Relaxed point defects in Cu2InAlSe4 (I-4)

Each is one defect in a periodic cell, named by the atoms that it adds and removes. Nearby atoms may have rearranged, and its site needn't be the most stable one. Unless it was free, the lattice is the bulk crystal's, which may come from another functional.

One Se vacancy (Al6Cu12In6Se23, charge +2), relaxed in r2SCAN:
47
Lattice="2.8486 -8.5459 -5.6809 2.8486 8.5459 -5.6809 8.5459 -2.8486 5.6809" pbc="T T T"
Cu 5.842 -2.971 -8.53
Se 4.252 -1.524 -7.219
Se 9.843 -1.477 -7.21
Se 7.177 1.526 -7.226
Se 4.204 4.227 -7.203
Se 7.278 -4.225 -7.025
In 5.629 -5.753 -5.676
Cu 2.92 -2.843 -5.725
In 5.76 -0.015 -5.724
Cu 8.668 -2.783 -5.601
Cu 3.106 2.867 -5.585
Se 7.096 4.197 -4.283
Se 7.19 -7.188 -4.16
Se 4.208 -4.172 -4.184
Se 7.21 -1.516 -4.177
Se 12.854 -1.518 -4.189
Se 9.835 1.531 -4.218
Se 4.194 7.197 -4.226
Se 9.943 -4.164 -4.112
Se 4.182 1.342 -4.11
Al 5.07 3.371 -3.384
Cu 8.974 -0.371 -3.142
Al 5.665 -8.521 -2.856
Cu 2.824 -5.687 -2.899
Al 5.736 -2.877 -2.858
Cu 8.573 -5.697 -2.822
Cu 2.665 -0.047 -2.779
Al 11.406 -2.8 -2.744
Se 9.937 4.326 -1.706
Se 4.435 -1.259 -1.612
Se 10.065 -7.036 -1.481
Se 7.047 -4.351 -1.501
Se 10.156 -1.306 -1.364
Se 1.227 1.29 -1.426
In 2.896 -2.715 -0.152
Cu 5.659 -5.693 -0.064
In 8.514 -8.536 -0.023
In 8.578 -2.883 -0.01
Cu 11.175 5.533 -0.006
Cu 5.348 -0.381 0.34
In 9.224 3.369 0.542
Se 10.055 -4.424 1.464
Se 7.104 -1.366 1.499
Se 10.111 1.21 1.549
Cu 5.545 -2.767 2.698
Al 8.543 -5.742 2.79
Al 8.507 -0.017 2.908

One Se vacancy (Al6Cu12In6Se23, charge -2), loosely relaxed in r2SCAN:
47
Lattice="2.8486 -8.5459 -5.6809 2.8486 8.5459 -5.6809 8.5459 -2.8486 5.6809" pbc="T T T"
Cu 5.753 -2.833 -8.467
Cu 5.668 2.858 -8.507
Se 7.216 -4.229 -7.153
Se 4.168 -1.496 -7.169
Se 9.899 -1.502 -7.197
Se 7.236 1.493 -7.203
Se 4.179 4.228 -7.155
Cu 8.587 -2.888 -5.684
In 11.397 -0.022 -5.67
In 5.641 0.063 -5.702
In 5.701 -5.658 -5.622
Cu 2.83 -2.831 -5.645
Cu 8.458 2.907 -5.639
Se 7.171 -1.504 -4.26
Se 4.058 1.538 -4.316
Se 7.252 -7.21 -4.235
Se 9.935 -4.23 -4.208
Se 12.886 -1.545 -4.161
Se 9.893 1.546 -4.192
Se 4.269 7.168 -4.176
Se 4.204 -4.114 -4.103
Se 7.103 4.024 -4.009
Cu 8.797 -0.251 -3.098
Al 5.744 -8.538 -2.885
Al 11.35 -2.903 -2.867
Cu 8.524 -5.658 -2.843
Al 5.703 -2.728 -2.783
Cu 2.869 0.025 -2.818
Cu 8.624 5.589 -2.842
Al 5.61 2.52 -2.676
Al 11.352 2.87 -2.747
Se 10.061 -7.058 -1.466
Se 6.992 -4.302 -1.462
Se 10.051 -1.386 -1.474
Se 4.612 -1.04 -1.457
Se 1.321 1.31 -1.391
Se 9.94 4.176 -1.365
Cu 6.117 0.881 -1.019
In 8.168 2.276 -0.18
In 3.075 -2.842 -0.027
Cu 11.279 0.135 -0.013
Cu 11.347 5.575 0.027
In 8.502 -2.825 0.082
Se 7.039 -1.293 1.543
Se 10.012 -4.362 1.561
Se 10.037 1.352 1.632
Al 8.592 -0.042 2.894

One Se vacancy (Al6Cu12In6Se23, charge +1, atomic moments summing to 0.7 μB), relaxed in r2SCAN:
47
Lattice="2.8486 -8.5459 -5.6809 2.8486 8.5459 -5.6809 8.5459 -2.8486 5.6809" pbc="T T T"
Cu 5.869 -3.012 -8.535
Se 4.261 -1.53 -7.231
Se 9.862 -1.49 -7.221
Se 7.173 1.508 -7.228
Se 4.19 4.253 -7.225
Se 7.297 -4.247 -7.001
In 5.633 -5.754 -5.681
Cu 2.938 -2.86 -5.741
In 5.752 -0.025 -5.711
Cu 8.453 2.866 -5.72
Cu 8.661 -2.763 -5.61
Cu 3.153 2.868 -5.583
Se 9.839 1.524 -4.251
Se 7.019 4.187 -4.272
Se 4.214 -4.177 -4.176
Se 7.219 -1.508 -4.164
Se 12.849 -1.51 -4.189
Se 4.229 7.192 -4.224
Se 7.194 -7.177 -4.142
Se 9.87 -4.149 -4.096
Se 4.197 1.318 -4.098
Al 4.86 3.488 -3.495
Cu 9.001 -0.368 -3.141
Al 5.683 -8.531 -2.852
Cu 2.814 -5.685 -2.89
Al 5.747 -2.877 -2.855
Cu 8.573 -5.682 -2.784
Al 11.372 -2.825 -2.777
Cu 2.65 -0.052 -2.804
Se 9.904 4.304 -1.757
Se 4.439 -1.252 -1.622
Se 10.087 -7.064 -1.495
Se 7.02 -4.347 -1.464
Se 10.183 -1.306 -1.362
Se 1.236 1.244 -1.391
In 2.907 -2.716 -0.167
In 8.526 -8.544 -0.032
In 8.581 -2.863 -0.005
Cu 11.169 5.522 -0.028
Cu 5.342 -0.351 0.325
In 9.433 3.54 0.756
Se 10.061 -4.436 1.43
Se 7.091 -1.353 1.483
Se 10.129 1.115 1.58
Cu 5.553 -2.795 2.661
Al 8.505 -5.702 2.77
Al 8.541 -0.071 2.912

One Se vacancy (Al6Cu12In6Se23, charge -1, atomic moments summing to 0.6 μB), loosely relaxed in r2SCAN:
47
Lattice="2.8486 -8.5459 -5.6809 2.8486 8.5459 -5.6809 8.5459 -2.8486 5.6809" pbc="T T T"
Cu 5.7 -2.848 -8.544
Cu 5.691 2.85 -8.5
Se 7.182 -4.195 -7.165
Se 4.194 -1.511 -7.171
Se 9.902 -1.497 -7.208
Se 7.257 1.495 -7.198
Se 4.23 4.242 -7.132
In 5.649 -5.647 -5.66
Cu 8.573 -2.873 -5.69
In 5.675 0.047 -5.7
Cu 2.845 2.931 -5.647
Cu 8.485 2.895 -5.629
Se 7.244 -7.176 -4.27
Se 9.926 -4.222 -4.219
Se 7.182 -1.502 -4.214
Se 12.901 -1.537 -4.163
Se 4.149 1.508 -4.209
Se 9.923 1.532 -4.181
Se 4.249 7.206 -4.19
Se 4.187 -4.12 -4.121
Se 7.135 4.023 -3.997
Cu 8.888 -0.304 -3.11
Al 5.76 -8.528 -2.89
Cu 8.528 -5.662 -2.851
Al 11.384 -2.918 -2.876
Al 5.707 -2.778 -2.793
Cu 2.87 -0.017 -2.811
Al 11.372 2.875 -2.748
Al 5.633 2.548 -2.544
Se 10.059 -7.048 -1.492
Se 7.006 -4.32 -1.46
Se 1.3 1.321 -1.452
Se 10.125 -1.4 -1.448
Se 4.504 -1.2 -1.42
Se 9.925 4.205 -1.414
Cu 5.929 0.863 -0.709
In 8.121 2.371 -0.232
In 8.566 -8.568 -0.002
Cu 11.373 -5.678 0.017
Cu 11.321 5.602 -0.015
In 3.001 -2.872 0.081
In 8.509 -2.819 0.062
Se 7.011 -1.224 1.441
Se 10.009 -4.36 1.544
Se 9.999 1.356 1.518
Cu 5.776 -2.876 2.787
Al 8.566 -0.018 2.841

One Al vacancy (Al5Cu12In6Se24, charge -3), loosely relaxed in r2SCAN:
47
Lattice="2.8486 -8.5459 -5.6809 2.8486 8.5459 -5.6809 8.5459 -2.8486 5.6809" pbc="T T T"
Cu 5.679 2.834 -8.475
Cu 5.79 -2.872 -8.429
Se 7.293 -4.278 -7.273
Se 4.19 -1.496 -7.197
Se 9.877 -1.5 -7.185
Se 7.218 1.473 -7.146
Se 4.173 4.222 -7.142
In 5.787 -5.563 -5.76
Cu 8.421 -2.877 -5.744
Cu 2.865 -2.848 -5.681
In 11.372 0.002 -5.683
In 5.57 0.082 -5.591
Cu 2.878 2.755 -5.639
In 5.836 5.625 -5.608
Se 7.172 -7.222 -4.209
Se 4.192 -4.192 -4.154
Se 9.915 -4.181 -4.241
Se 7.174 -1.503 -4.197
Se 12.879 -1.525 -4.179
Se 9.89 1.515 -4.179
Se 4.227 7.206 -4.199
Se 4.237 1.584 -4.103
Se 7.147 4.124 -4.109
Cu 2.845 0.056 -2.953
Cu 8.554 -5.698 -2.897
Al 11.379 -2.893 -2.854
Al 5.686 -8.537 -2.845
Al 5.685 -2.809 -2.848
Cu 8.491 0.019 -2.754
Al 11.379 2.839 -2.81
Se 6.975 1.385 -1.57
Se 10.068 -7.057 -1.508
Se 7.037 -4.334 -1.531
Se 10.068 -1.378 -1.522
Se 4.344 -1.333 -1.515
Se 1.344 1.372 -1.469
Se 10.044 4.32 -1.476
In 8.474 2.69 -0.074
Cu 5.663 -5.587 0.037
In 8.533 -2.836 -0.008
Cu 0.007 -0.014 -0.007
Cu 5.794 0.025 -0.048
Se 10.009 -4.381 1.495
Se 7.07 -1.329 1.523
Se 10.068 1.346 1.517
Cu 5.667 -2.899 2.757
Al 8.597 -0.001 2.839

One Al vacancy (Al5Cu12In6Se24, charge -2, atomic moments summing to 0.8 μB), loosely relaxed in r2SCAN:
47
Lattice="2.8486 -8.5459 -5.6809 2.8486 8.5459 -5.6809 8.5459 -2.8486 5.6809" pbc="T T T"
Cu 5.766 -2.862 -8.451
Al 8.529 0.006 -8.522
Cu 5.684 2.843 -8.471
Se 7.275 -4.227 -7.24
Se 4.186 -1.499 -7.192
Se 9.88 -1.505 -7.19
Se 7.219 1.48 -7.144
Se 4.171 4.219 -7.144
In 5.779 -5.589 -5.753
Cu 8.436 -2.863 -5.718
Cu 2.862 -2.847 -5.675
In 11.381 -0.003 -5.694
In 5.568 0.096 -5.609
Cu 2.872 2.762 -5.631
In 5.837 5.611 -5.608
Se 7.174 -7.227 -4.203
Se 4.194 -4.199 -4.166
Se 9.91 -4.181 -4.231
Se 7.166 -1.491 -4.199
Se 12.891 -1.518 -4.181
Se 9.892 1.515 -4.188
Se 4.227 7.198 -4.202
Se 4.225 1.572 -4.105
Se 7.149 4.112 -4.097
Cu 8.549 -5.7 -2.89
Al 11.391 -2.883 -2.865
Al 5.682 -2.82 -2.854
Cu 2.859 0.046 -2.935
Cu 8.505 0.017 -2.778
Al 11.385 2.839 -2.819
Se 6.976 1.345 -1.553
Se 10.069 -7.052 -1.512
Se 7.033 -4.339 -1.532
Se 10.07 -1.368 -1.518
Se 4.343 -1.345 -1.512
Se 1.344 1.365 -1.477
Se 10.049 4.33 -1.483
In 8.475 2.727 -0.085
Cu 5.665 -5.58 0.043
In 8.536 -2.85 -0.011
Cu 0.012 -0.014 -0.003
Cu 5.781 0.011 -0.029
Se 10.019 -4.379 1.496
Se 7.07 -1.333 1.517
Se 10.064 1.35 1.502
Cu 5.673 -2.902 2.748
Al 8.592 0.002 2.838

One In vacancy (Al6Cu12In5Se24, charge -3), relaxed in r2SCAN:
47
Lattice="2.8486 -8.5459 -5.6809 2.8486 8.5459 -5.6809 8.5459 -2.8486 5.6809" pbc="T T T"
Cu 5.697 0.002 -11.352
Cu 5.6 -2.779 -8.464
Al 8.475 0.094 -8.463
Se 7.22 -4.188 -7.197
Se 9.859 -1.49 -7.202
Se 4.195 4.192 -7.183
Se 4.291 -1.347 -7.075
Se 7.108 1.334 -7.076
Cu 2.94 -2.778 -5.753
Cu 8.465 2.76 -5.752
In 5.701 -5.648 -5.684
In 11.377 -0.03 -5.68
Cu 8.463 -2.772 -5.622
Cu 2.923 2.779 -5.616
Se 7.049 -1.419 -4.288
Se 4.339 1.413 -4.293
Se 7.188 -7.217 -4.201
Se 4.202 -4.172 -4.168
Se 9.892 -4.139 -4.188
Se 12.886 -1.513 -4.173
Se 9.895 1.507 -4.178
Se 7.185 4.151 -4.182
Se 4.217 7.204 -4.182
Cu 8.54 -5.679 -2.853
Al 5.798 -2.794 -2.917
Cu 8.499 -0.124 -2.911
Cu 2.91 0.096 -2.918
Al 5.59 2.784 -2.912
Cu 8.524 5.689 -2.854
Cu 2.97 -5.772 -2.793
Al 11.467 -2.934 -2.762
Al 11.407 2.831 -2.842
Se 10.069 -7.047 -1.487
Se 7.003 -4.359 -1.482
Se 4.371 -1.368 -1.522
Se 10.086 -1.35 -1.508
Se 1.334 1.364 -1.502
Se 7.037 1.356 -1.531
Se 10.056 4.321 -1.493
In 8.576 -2.862 -0.045
In 2.874 -2.848 -0.002
Cu 5.707 -0.001 -0.032
In 8.494 2.836 0.02
Se 10.047 -4.367 1.504
Se 7.071 -1.339 1.492
Se 10.047 1.333 1.488
Al 8.555 0.016 2.839

One In vacancy (Al6Cu12In5Se24, charge -2, atomic moments summing to 0.8 μB), relaxed in r2SCAN:
47
Lattice="2.8486 -8.5459 -5.6809 2.8486 8.5459 -5.6809 8.5459 -2.8486 5.6809" pbc="T T T"
Cu 5.592 -2.77 -8.451
Al 8.471 0.092 -8.469
Cu 5.814 2.775 -8.47
Se 7.211 -4.187 -7.2
Se 9.858 -1.49 -7.203
Se 4.191 4.186 -7.181
Se 4.279 -1.338 -7.071
Se 7.102 1.335 -7.068
Cu 8.474 2.753 -5.761
Cu 2.856 -8.543 -5.67
In 5.705 -5.662 -5.683
Cu 2.948 -2.783 -5.748
In 11.389 -0.029 -5.691
Cu 8.473 -2.771 -5.628
Cu 2.896 2.782 -5.618
Se 7.085 -1.425 -4.258
Se 4.319 1.415 -4.293
Se 7.189 -7.218 -4.195
Se 4.198 -4.181 -4.17
Se 9.879 -4.149 -4.197
Se 12.89 -1.514 -4.177
Se 9.902 1.514 -4.185
Se 7.188 4.147 -4.186
Se 4.209 7.203 -4.179
Al 5.766 -2.798 -2.905
Cu 8.511 -0.101 -2.896
Cu 2.913 0.102 -2.907
Al 5.603 2.79 -2.911
Cu 8.523 5.688 -2.856
Cu 8.548 -5.684 -2.848
Al 11.466 -2.933 -2.785
Se 10.078 -7.047 -1.494
Se 7.002 -4.365 -1.494
Se 4.362 -1.362 -1.516
Se 10.081 -1.357 -1.515
Se 1.338 1.359 -1.504
Se 7.03 1.355 -1.524
Se 10.064 4.332 -1.501
In 8.567 -2.871 -0.039
In 2.866 -2.85 0.005
Cu 5.701 -0.002 -0.023
In 8.509 2.845 0
Se 10.059 -4.365 1.497
Se 7.067 -1.343 1.487
Se 10.056 1.342 1.494
Al 8.567 -5.708 2.834
Al 8.556 0.006 2.832

One interstitial Se atom (Al6Cu12In6Se25, charge -2), loosely relaxed in r2SCAN:
49
Lattice="2.8486 -8.5459 -5.6809 2.8486 8.5459 -5.6809 8.5459 -2.8486 5.6809" pbc="T T T"
Cu 5.658 -2.93 -8.691
Se 9.709 -1.367 -7.494
Se 7.187 -4.258 -7.321
Se 4.249 4.222 -7.18
Se 4.25 -1.733 -7.077
Se 7.285 1.471 -7.053
Cu 8.268 -2.659 -5.99
In 5.624 -5.652 -5.779
Cu 3.025 2.645 -5.816
In 5.754 -0.136 -5.691
Cu 8.681 2.733 -5.564
In 5.726 5.69 -5.631
In 11.266 -0.603 -5.321
Se 10.383 -3.065 -4.966
Se 4.091 7.222 -4.335
Se 7.069 -7.147 -4.249
Se 4.285 1.41 -4.2
Se 7.238 4.138 -4.19
Se 4.246 -4.174 -4.122
Se 7.228 -1.579 -4.111
Se 9.946 1.383 -4.054
Se 13.205 -1.625 -3.823
Se 10.351 -5.721 -3.417
Al 5.524 -8.468 -3.014
Al 11.492 -3.182 -2.883
Al 5.751 2.783 -2.878
Al 5.698 -2.846 -2.772
Cu 2.762 0.1 -2.801
Cu 3.024 -5.639 -2.688
Cu 8.595 -0.126 -2.708
Cu 8.24 -6.05 -2.403
Se 1.203 1.567 -1.637
Se 10.105 4.394 -1.61
Se 10.184 -1.569 -1.532
Se 4.329 -1.323 -1.491
Se 7.055 1.336 -1.501
Se 7.004 -4.292 -1.356
Se 9.779 -7.426 -1.001
Cu 11.359 -11.216 -0.101
Cu 11.285 -5.86 0.05
Cu 5.652 0.058 -0.003
In 8.633 2.89 -0.042
In 8.561 -2.747 0.094
Se 10.239 1.172 1.252
Se 10.065 -4.348 1.51
Se 7.044 -1.185 1.511
Al 8.588 -5.714 2.825
Cu 5.673 -2.75 2.776
Al 8.38 0.505 2.763

One interstitial Se atom (Al6Cu12In6Se25, charge -1, atomic moments summing to 0.8 μB), relaxed in r2SCAN:
49
Lattice="2.8486 -8.5459 -5.6809 2.8486 8.5459 -5.6809 8.5459 -2.8486 5.6809" pbc="T T T"
Cu 5.67 -2.917 -8.655
Se 9.743 -1.428 -7.457
Se 7.175 -4.262 -7.294
Se 4.252 4.207 -7.183
Se 4.257 -1.682 -7.094
Se 7.264 1.464 -7.072
Cu 8.281 -2.68 -5.955
In 5.629 -5.671 -5.751
Cu 2.992 2.687 -5.799
In 5.736 -0.109 -5.664
In 5.732 5.69 -5.651
Cu 8.651 2.741 -5.579
In 11.235 -0.573 -5.387
Se 10.376 -3.216 -4.967
Se 4.113 7.209 -4.305
Se 7.076 -7.181 -4.228
Se 4.265 1.441 -4.194
Se 7.236 4.147 -4.187
Se 4.242 -4.174 -4.129
Se 7.229 -1.564 -4.115
Se 9.948 1.39 -4.099
Se 13.161 -1.588 -3.908
Se 10.275 -5.657 -3.366
Al 5.541 -8.488 -2.977
Al 11.486 -3.111 -2.859
Al 5.742 2.801 -2.872
Al 5.692 -2.839 -2.782
Cu 2.774 0.098 -2.804
Cu 3.003 -5.666 -2.723
Cu 8.591 -0.089 -2.741
Cu 8.204 -6.07 -2.371
Se 1.221 1.541 -1.62
Se 10.134 4.365 -1.618
Se 10.163 -1.526 -1.536
Se 4.332 -1.315 -1.497
Se 7.046 1.334 -1.503
Se 6.985 -4.282 -1.354
Se 9.836 -7.379 -1.039
Cu 11.385 -11.263 -0.097
In 8.628 2.862 -0.071
Cu 11.324 -5.817 0.049
Cu 5.658 0.046 -0.002
In 8.569 -2.761 0.088
Se 10.215 1.219 1.287
Se 10.077 -4.344 1.505
Se 7.053 -1.191 1.508
Al 8.611 -5.731 2.806
Cu 5.72 -2.784 2.773
Al 8.416 0.443 2.773

One interstitial Se atom (Al6Cu12In6Se25, charge -3, atomic moments summing to 0.7 μB), relaxed in r2SCAN:
49
Lattice="2.8486 -8.5459 -5.6809 2.8486 8.5459 -5.6809 8.5459 -2.8486 5.6809" pbc="T T T"
Cu 5.664 -2.945 -8.704
Se 9.675 -1.351 -7.472
Se 7.2 -4.257 -7.313
Se 4.241 -1.742 -7.107
Se 7.277 1.481 -7.051
Se 4.268 4.188 -7.134
Cu 8.264 -2.648 -5.972
In 5.602 -5.657 -5.787
Cu 3.024 2.632 -5.781
In 5.745 -0.147 -5.708
Cu 8.694 2.735 -5.558
In 5.753 5.691 -5.626
In 11.269 -0.596 -5.314
Se 10.404 -3.061 -4.973
Se 7.05 -7.173 -4.282
Se 4.098 7.214 -4.346
Se 4.222 -4.161 -4.159
Se 4.297 1.399 -4.177
Se 7.259 4.137 -4.173
Se 7.207 -1.58 -4.101
Se 9.962 1.387 -4.052
Se 13.248 -1.614 -3.878
Se 10.334 -5.712 -3.429
Al 5.512 -8.457 -3.015
Al 11.525 -3.124 -2.893
Al 5.765 2.782 -2.87
Al 5.689 -2.893 -2.777
Cu 2.764 0.085 -2.79
Cu 3.032 -5.625 -2.704
Cu 8.608 -0.138 -2.72
Cu 8.209 -6.088 -2.423
Se 1.193 1.565 -1.668
Se 10.265 -1.526 -1.596
Se 10.122 4.378 -1.623
Se 4.348 -1.338 -1.495
Se 7.068 1.326 -1.511
Se 6.971 -4.346 -1.412
Se 9.756 -7.387 -0.973
Cu 11.385 -11.228 -0.133
Cu 11.273 -5.839 0.039
Cu 5.643 0.058 -0.037
In 8.656 2.879 -0.046
In 8.55 -2.694 0.138
Se 10.213 1.157 1.272
Se 10.116 -4.413 1.572
Se 6.921 -1.071 1.61
Al 8.634 -5.741 2.842
Cu 5.662 -2.735 2.812
Al 8.312 0.52 2.78

One interstitial Al atom (Al7Cu12In6Se24, charge +3), loosely relaxed in r2SCAN:
49
Lattice="2.8486 -8.5459 -5.6809 2.8486 8.5459 -5.6809 8.5459 -2.8486 5.6809" pbc="T T T"
Cu 5.591 -2.782 -8.489
Al 8.536 -0.003 -8.508
Se 7.121 -4.192 -7.191
Se 9.906 -1.533 -7.215
Se 7.203 1.538 -7.221
Se 4.191 4.259 -7.186
Se 4.201 -1.303 -7.091
Cu 8.347 -2.681 -5.869
Cu 3.067 2.704 -5.834
Cu 2.878 -8.519 -5.645
In 5.711 -5.744 -5.649
In 11.136 -0.087 -5.48
In 5.945 0.176 -5.454
Se 7.215 -7.248 -4.163
Se 4.213 -4.177 -4.227
Se 12.933 -1.43 -4.2
Se 9.809 1.626 -4.15
Se 7.167 4.184 -4.201
Se 10.084 -4.213 -4.129
Se 7.266 -1.559 -4.114
Se 4.162 1.502 -4.144
Se 4.171 7.221 -4.149
Cu 2.865 -0.11 -2.876
Al 5.641 2.917 -2.861
Cu 8.554 5.639 -2.884
Cu 8.662 -5.787 -2.838
Cu 2.85 -5.605 -2.846
Al 5.7 -2.904 -2.832
Al 11.442 -2.604 -2.781
Cu 8.49 0.1 -2.829
Al 11.41 -5.704 -2.735
Se 7.085 -4.413 -1.561
Se 10.068 -7.273 -1.458
Se 4.389 -1.393 -1.515
Se 9.992 -1.257 -1.471
Se 1.414 1.251 -1.492
Se 6.894 1.346 -1.513
Se 10.149 4.429 -1.537
In 8.562 2.845 -0.345
Cu 11.418 -5.736 -0.118
Cu 5.669 -5.636 -0.068
In 8.537 -2.909 -0.038
In 2.841 -2.803 0.017
Cu 5.643 -0.043 0.004
Se 10.077 -4.403 1.418
Se 7.017 -1.406 1.431
Se 9.896 1.363 1.536
Al 8.587 -5.667 2.805
Al 8.538 -0.275 2.842

One interstitial Al atom (Al7Cu12In6Se24, charge +2, atomic moments summing to 0.6 μB), relaxed in r2SCAN:
49
Lattice="2.8486 -8.5459 -5.6809 2.8486 8.5459 -5.6809 8.5459 -2.8486 5.6809" pbc="T T T"
Cu 5.585 -2.809 -8.533
Al 8.533 -0.006 -8.505
Se 7.118 -4.174 -7.185
Se 9.855 -1.559 -7.217
Se 7.242 1.55 -7.211
Se 4.198 4.239 -7.193
Se 4.225 -1.33 -7.082
Cu 8.425 -2.789 -5.768
Cu 2.864 -8.526 -5.657
In 5.702 -5.736 -5.658
Cu 2.97 2.821 -5.747
In 11.175 -0.086 -5.534
In 5.896 0.146 -5.497
Se 7.209 -7.24 -4.168
Se 4.221 -4.174 -4.21
Se 10.014 -4.153 -4.217
Se 12.931 -1.47 -4.182
Se 7.167 4.181 -4.199
Se 4.173 7.219 -4.167
Se 7.282 -1.56 -4.106
Se 4.152 1.546 -4.148
Se 9.819 1.595 -4.118
Cu 8.655 -5.735 -2.873
Cu 2.871 -0.067 -2.872
Al 5.63 2.921 -2.854
Al 11.406 -5.699 -2.789
Cu 2.865 -5.645 -2.85
Al 5.722 -2.891 -2.831
Al 11.444 -2.664 -2.792
Cu 8.512 0.06 -2.8
Se 7.085 -4.405 -1.537
Se 4.383 -1.387 -1.519
Se 10.036 -1.285 -1.463
Se 1.386 1.276 -1.498
Se 6.897 1.344 -1.517
Se 10.137 4.424 -1.55
Se 10.031 -7.239 -1.446
In 8.559 2.852 -0.329
Cu 11.412 -5.735 -0.081
Cu 5.697 -5.665 -0.026
In 8.553 -2.894 -0.031
In 2.843 -2.816 0.009
Cu 5.644 -0.038 0.004
Se 10.079 -4.393 1.44
Se 7.027 -1.39 1.44
Se 9.958 1.31 1.449
Al 8.585 -5.68 2.809
Cu 5.688 -2.882 2.799
Al 8.531 -0.206 2.841

One interstitial In atom (Al6Cu12In7Se24, charge +3), loosely relaxed in r2SCAN:
49
Lattice="2.8486 -8.5459 -5.6809 2.8486 8.5459 -5.6809 8.5459 -2.8486 5.6809" pbc="T T T"
Cu 5.779 -2.799 -8.529
Al 8.4 0.242 -8.307
Se 3.98 4.041 -7.307
Se 7.241 -4.165 -7.158
Se 4.234 -1.495 -7.202
Se 9.807 -1.373 -7.103
Se 7.041 1.651 -7.059
In 5.478 5.456 -5.938
In 5.673 -5.615 -5.695
Cu 2.917 -2.811 -5.685
Cu 8.545 -2.84 -5.653
In 5.641 -0.024 -5.608
Se 4.197 -4.152 -4.152
Se 9.915 -4.146 -4.185
Se 12.928 -1.564 -4.214
Se 7.22 -1.497 -4.171
Se 9.855 1.493 -4.218
Se 7.145 4.177 -4.227
Se 4.326 7.243 -4.16
Se 7.172 -7.106 -4.072
Se 4.18 1.519 -4.127
Cu 2.788 -5.674 -2.928
Al 5.761 -2.864 -2.854
Cu 8.63 -5.628 -2.803
Al 11.428 -2.848 -2.835
Cu 2.802 0.021 -2.836
Cu 8.573 -0.024 -2.836
Al 5.657 2.841 -2.78
Se 10.107 -6.992 -1.481
Se 7.042 -4.36 -1.49
Se 4.316 -1.388 -1.501
Se 10.078 -1.364 -1.508
Se 1.355 1.369 -1.463
Se 7.078 1.372 -1.518
Se 10.12 4.302 -1.436
In 8.651 -2.933 -0.06
Cu 5.703 0.128 -0.066
In 8.653 -8.488 0.046
Cu 5.724 -5.667 0.004
Cu 0.089 -0.022 0.025
Cu 11.341 -0.069 0.061
In 8.545 2.842 0.065
Se 10.079 -4.394 1.524
In 4.409 -1.439 1.461
Se 7.229 -1.31 1.487
Se 10.109 1.368 1.517
Al 8.484 -5.698 2.764
Cu 5.876 -2.996 2.825
Al 8.641 0.09 2.918

One interstitial In atom (Al6Cu12In7Se24, charge +1), loosely relaxed in r2SCAN:
49
Lattice="2.8486 -8.5459 -5.6809 2.8486 8.5459 -5.6809 8.5459 -2.8486 5.6809" pbc="T T T"
Al 8.324 -0.111 -8.505
Cu 5.599 -2.964 -8.393
Se 9.878 -1.453 -7.246
Se 7.196 1.519 -7.175
Se 4.183 4.247 -7.2
Se 7.265 -4.223 -7.127
Se 4.202 -1.435 -7.129
In 5.536 -5.662 -5.844
Cu 8.569 -2.763 -5.73
Cu 2.905 2.932 -5.665
Cu 2.872 -2.758 -5.634
In 5.718 0.043 -5.62
In 11.343 -0.009 -5.637
Se 6.577 -7.75 -4.715
In 8.966 -6.831 -4.26
Se 7.174 4.202 -4.252
Se 4.221 -4.18 -4.218
Se 10.107 -3.831 -4.191
Se 7.24 -1.504 -4.196
Se 13.013 -1.407 -4.212
Se 4.178 1.545 -4.174
Se 9.887 1.549 -4.192
Se 3.992 7.054 -4.13
Al 5.761 -2.894 -2.931
Cu 2.812 0.029 -2.888
Cu 8.624 -0.032 -2.888
Al 5.698 2.88 -2.895
Cu 8.494 5.672 -2.879
Cu 2.878 -5.621 -2.821
Al 11.573 -2.647 -2.768
Cu 9.155 -5.071 -2.363
Se 4.329 -1.458 -1.675
Se 7.111 1.384 -1.651
Se 1.219 1.302 -1.589
Se 7.053 -4.372 -1.523
Se 10.112 -1.263 -1.452
Se 10.026 4.366 -1.528
Se 10.137 -7.081 -1.37
Cu 5.883 -0.251 -0.39
In 8.586 -2.834 -0.055
Cu 5.707 -5.699 -0.018
In 2.803 -2.785 0.002
In 8.573 2.892 0.042
Cu 11.377 5.64 0
Se 6.984 -1.371 1.435
Se 10.01 -4.341 1.494
Se 10.032 1.3 1.523
Al 8.527 -5.675 2.841
Al 8.495 -0.023 2.787

One interstitial In atom (Al6Cu12In7Se24, charge +2, atomic moments summing to 0.8 μB), loosely relaxed in r2SCAN:
49
Lattice="2.8486 -8.5459 -5.6809 2.8486 8.5459 -5.6809 8.5459 -2.8486 5.6809" pbc="T T T"
Al 8.327 -0.105 -8.471
Cu 5.615 -2.952 -8.435
Se 9.868 -1.469 -7.234
Se 4.206 -1.449 -7.153
Se 7.183 1.528 -7.173
Se 4.183 4.238 -7.207
Se 7.249 -4.195 -7.136
In 5.54 -5.621 -5.839
Cu 8.546 -2.754 -5.709
Cu 2.908 2.922 -5.673
In 11.296 -0.026 -5.617
In 5.696 0.051 -5.629
Se 6.626 -7.669 -4.639
In 9.019 -6.888 -4.222
Se 4.179 -4.166 -4.233
Se 10.066 -3.927 -4.232
Se 7.221 -1.483 -4.182
Se 12.967 -1.432 -4.212
Se 4.176 1.551 -4.165
Se 9.863 1.555 -4.172
Se 7.181 4.193 -4.245
Se 4.027 7.085 -4.152
Al 5.738 -2.889 -2.936
Cu 2.828 0.018 -2.885
Cu 8.591 -0.015 -2.852
Al 5.685 2.897 -2.887
Cu 8.481 5.679 -2.884
Cu 2.867 -5.638 -2.843
Al 11.536 -2.695 -2.777
Cu 9.153 -5.128 -2.364
Se 4.34 -1.444 -1.648
Se 1.261 1.297 -1.566
Se 7.099 1.422 -1.571
Se 10.08 4.416 -1.573
Se 7.05 -4.378 -1.539
Se 10.105 -1.276 -1.467
Se 10.119 -7.129 -1.402
Cu 5.879 -0.239 -0.338
In 8.574 -2.835 -0.068
Cu 5.711 -5.701 -0.023
Cu 11.388 -5.605 -0.003
In 2.813 -2.805 -0.002
In 8.682 2.936 -0.025
Cu 11.385 5.665 0.013
Se 10.02 -4.328 1.472
Se 6.996 -1.373 1.459
Se 10.026 1.31 1.503
Al 8.553 -5.678 2.818
Al 8.545 -0.061 2.792
